Computed properties of V4InZnC2 (P-6m2)

V4InZnC2 was built from V4InGaC2 (P-6m2; itself a constructed crystal) by replacing Ga by Zn.

Method
The geometry is from r2SCAN (500 eV cutoff) under symmetry constraints. Values from the hybrid HSE06 and PBEsol follow a separate relaxation.

Computing times, on virtual CPUs of a shared Intel Xeon server
Method | k-points | One run
r2SCAN | 14×14×3 | 83 s on 1 CPU
PBEsol | 14×14×3 | 59 s on 1 CPU
r2SCAN+D3(BJ)-ATM | 14×14×3 | 52 s on 1 CPU
HSE06 | 11×11×3 | 77 s on 4 CPUs
HSE03 | 11×11×3 | 72 s on 4 CPUs
One run is the wall time to compute the 8-atom cell from scratch, at fixed geometry with those k-points, plus any analysis of its bands, orbitals and charges, which differs between methods.

The formation energy's elemental references include diamond-cubic C. The resistivity is only the part that phonons cause in a perfect, ordered crystal, by the Boltzmann equation with harmonic phonons and no thermal expansion. In tests, half of 74 compounds measured 1.1 to 2 times r2SCAN's value, or 1.2 to 2.1 times PBEsol's, in part from their defects. A quarter measured more, carbides often several times as much, and a few about a third less than was computed. The mean over directions is the inverse of the mean conductivity, and is near a polycrystal's value. HSE06 tends to make a metal's bands too wide and its moments too large, so a GGA is often nearer to measurement.

Structure
Hexagonal, P-6m2 (No. 187), with a = 2.956 Å, c = 13.240 Å
C 2h (1/3, 2/3, 0.2590)
V 2i (2/3, 1/3, 0.3387), 2g (0, 0, 0.1775)
Zn 1b (0, 0, 1/2)
In 1e (2/3, 1/3, 0)

Stability
At 0 K, r2SCAN finds no imaginary vibration in a supercell of 400 atoms.

Properties
Property | r2SCAN | HSE06 | PBEsol
Formation energy (eV/atom) | −0.457 | −0.465 | −0.431
Volume per atom (Å³) | 12.53 | 12.37 | 12.29
Resistivity from phonons at 300 K (mean over directions), in μΩ cm | 39.0 | n/a | 31.3
Bulk modulus (GPa) | n/a | n/a | 173

It has no band gap in r2SCAN, and the states at the Fermi level are mainly V d. It has none in HSE06 or HSE03 either.